Relaxed point defects in Re3CoSi4 (R3)

Each is one defect in a periodic cell, named by the atoms that it adds and removes. Nearby atoms may have rearranged, and its site needn't be the most stable one. Unless it was free, the lattice is the bulk crystal's, which may come from another functional.

One Re vacancy (Co8Re23Si32), relaxed in r2SCAN:
63
Lattice="-6.6464 -3.8373 -5.4283 -6.6464 3.8373 5.4283 0 7.6746 -5.4283" pbc="T T T"
Si -6.655 3.832 -8.915
Re -5.858 1.458 -8.106
Re -9.093 4.336 -8.133
Re -4.977 5.693 -8.124
Si -4.447 3.274 -7.376
Si -7.267 6.032 -7.404
Si -8.295 2.183 -7.286
Co -6.643 3.849 -6.652
Si -6.709 -0.015 -6.244
Si -9.943 5.744 -6.228
Si -3.305 5.769 -6.212
Re -5.887 -2.378 -5.427
Re -4.982 1.865 -5.407
Re -9.153 3.384 -5.378
Re -2.552 3.369 -5.416
Re -12.413 6.263 -5.405
Re -5.758 6.277 -5.419
Re -8.274 7.636 -5.403
Re -1.648 7.667 -5.39
Si -8.399 -1.486 -4.752
Si -4.469 -0.566 -4.667
Si -11.544 4.104 -4.65
Si -7.76 5.199 -4.656
Si -10.572 7.965 -4.683
Si -7.296 2.118 -4.638
Si -4.913 4.133 -4.64
Si -1.126 5.202 -4.643
Si -3.931 7.935 -4.648
Co -6.66 -0.007 -3.995
Co -3.32 5.758 -3.957
Co -9.98 5.781 -3.944
Si -9.942 1.76 -3.647
Si -3.324 1.93 -3.458
Si -6.636 7.649 -3.487
Re -9.237 -0.455 -2.709
Re -2.543 -0.444 -2.699
Re -12.41 2.43 -2.7
Re -5.766 2.431 -2.687
Re -8.277 3.785 -2.692
Re -1.686 3.79 -2.699
Re -5.852 5.278 -2.683
Re -9.09 8.193 -2.694
Re -4.978 9.518 -2.73
Si -11.585 0.286 -1.965
Si -7.779 1.331 -1.983
Si -10.57 4.075 -1.969
Si -4.916 0.295 -1.933
Si -1.151 1.405 -1.937
Si -8.222 6.054 -1.945
Si -4.414 7.087 -1.902
Si -7.245 9.881 -1.945
Si -3.878 4.134 -1.743
Co -9.965 1.904 -1.282
Co -6.634 7.694 -1.224
Co -3.351 1.945 -1.138
Si -6.656 3.819 -0.763
Re -9.108 4.353 0.019
Re -5.006 5.632 0.007
Re -5.844 1.489 0.051
Si -4.219 3.333 0.7
Si -8.225 2.231 0.772
Si -7.249 6.033 0.795
Co -6.634 3.828 1.494

One Co vacancy (Co7Re24Si32), relaxed in r2SCAN:
63
Lattice="-6.6464 -3.8373 -5.4283 -6.6464 3.8373 5.4283 0 7.6746 -5.4283" pbc="T T T"
Si -6.646 3.837 -8.747
Re -5.896 1.467 -8.188
Re -9.074 4.372 -8.188
Re -4.969 5.672 -8.188
Si -8.175 2.274 -7.366
Si -4.528 3.295 -7.366
Si -7.236 5.943 -7.366
Si -6.62 0.028 -6.224
Si -9.959 5.719 -6.224
Si -3.361 5.765 -6.224
Re -5.875 -2.406 -5.399
Re -9.095 0.511 -5.413
Re -4.955 1.854 -5.389
Re -9.21 3.364 -5.389
Re -2.541 3.381 -5.413
Re -12.439 6.291 -5.399
Re -5.774 6.294 -5.389
Re -8.303 7.621 -5.413
Re -1.626 7.627 -5.399
Si -8.216 -1.606 -4.664
Si -4.424 -0.579 -4.683
Si -7.237 2.205 -4.686
Si -11.582 4.121 -4.683
Si -4.937 4.142 -4.686
Si -7.764 5.165 -4.686
Si -1.148 5.199 -4.664
Si -10.575 7.918 -4.664
Si -3.933 7.97 -4.683
Co -6.619 -0.002 -3.953
Co -9.985 5.733 -3.953
Co -3.335 5.781 -3.953
Si -9.972 1.903 -3.491
Si -3.308 1.925 -3.491
Si -6.659 7.685 -3.491
Re -9.174 -0.47 -2.688
Re -2.535 -0.444 -2.684
Re -12.41 2.418 -2.684
Re -5.768 2.439 -2.694
Re -8.297 3.776 -2.694
Re -1.652 3.802 -2.688
Re -5.874 5.298 -2.694
Re -9.113 8.18 -2.688
Re -4.994 9.538 -2.684
Si -7.763 1.341 -1.957
Si -3.926 4.118 -1.957
Si -8.25 6.053 -1.957
Si -11.547 0.295 -1.945
Si -4.927 0.271 -1.947
Si -1.129 1.365 -1.945
Si -10.595 4.131 -1.947
Si -4.418 7.11 -1.947
Si -7.264 9.852 -1.945
Co -9.968 1.919 -1.226
Co -3.324 1.92 -1.226
Co -6.647 7.674 -1.226
Si -6.646 3.837 -0.768
Re -5.881 1.478 0.002
Re -9.072 4.354 0.002
Re -4.986 5.68 0.002
Si -8.247 2.212 0.776
Si -4.439 3.264 0.776
Si -7.254 6.036 0.776
Co -6.646 3.837 1.494

One Si vacancy (Co8Re24Si31), relaxed in r2SCAN:
63
Lattice="-6.6464 -3.8373 -5.4283 -6.6464 3.8373 5.4283 0 7.6746 -5.4283" pbc="T T T"
Re -5.87 1.43 -8.153
Re -9.12 4.368 -8.153
Re -4.95 5.714 -8.153
Si -8.167 2.28 -7.44
Si -4.537 3.3 -7.44
Si -7.235 5.933 -7.44
Co -6.646 3.837 -6.639
Si -6.638 -0.005 -6.214
Si -9.978 5.751 -6.214
Si -3.323 5.766 -6.214
Re -5.91 -2.427 -5.386
Re -9.079 0.506 -5.406
Re -4.955 1.853 -5.425
Re -9.211 3.365 -5.425
Re -2.546 3.396 -5.406
Re -12.44 6.331 -5.386
Re -5.773 6.294 -5.425
Re -8.315 7.609 -5.406
Re -1.59 7.607 -5.386
Si -4.432 -0.586 -4.681
Si -7.239 2.205 -4.699
Si -11.584 4.131 -4.681
Si -4.936 4.14 -4.699
Si -7.764 5.167 -4.699
Si -3.923 7.966 -4.681
Si -8.192 -1.649 -4.606
Si -1.123 5.242 -4.606
Si -10.625 7.918 -4.606
Co -6.634 0.006 -3.951
Co -9.971 5.743 -3.951
Co -3.334 5.764 -3.951
Si -9.97 1.916 -3.49
Si -3.321 1.92 -3.49
Si -6.649 7.676 -3.49
Re -9.189 -0.455 -2.684
Re -2.529 -0.446 -2.681
Re -12.415 2.413 -2.681
Re -5.771 2.432 -2.704
Re -8.301 3.782 -2.704
Re -1.658 3.782 -2.684
Re -5.867 5.298 -2.704
Re -9.093 8.185 -2.684
Re -4.995 9.545 -2.681
Si -4.916 0.291 -1.953
Si -10.583 4.112 -1.953
Si -4.441 7.109 -1.953
Si -11.544 0.3 -1.93
Si -7.763 1.345 -1.94
Si -1.134 1.364 -1.93
Si -3.93 4.117 -1.94
Si -8.247 6.05 -1.94
Si -7.261 9.848 -1.93
Co -9.964 1.923 -1.211
Co -3.329 1.921 -1.211
Co -6.646 7.668 -1.211
Si -6.646 3.837 -0.783
Re -5.883 1.468 0.013
Re -9.08 4.361 0.013
Re -4.976 5.683 0.013
Si -8.249 2.211 0.775
Si -4.437 3.262 0.775
Si -7.253 6.039 0.775
Co -6.646 3.837 1.482
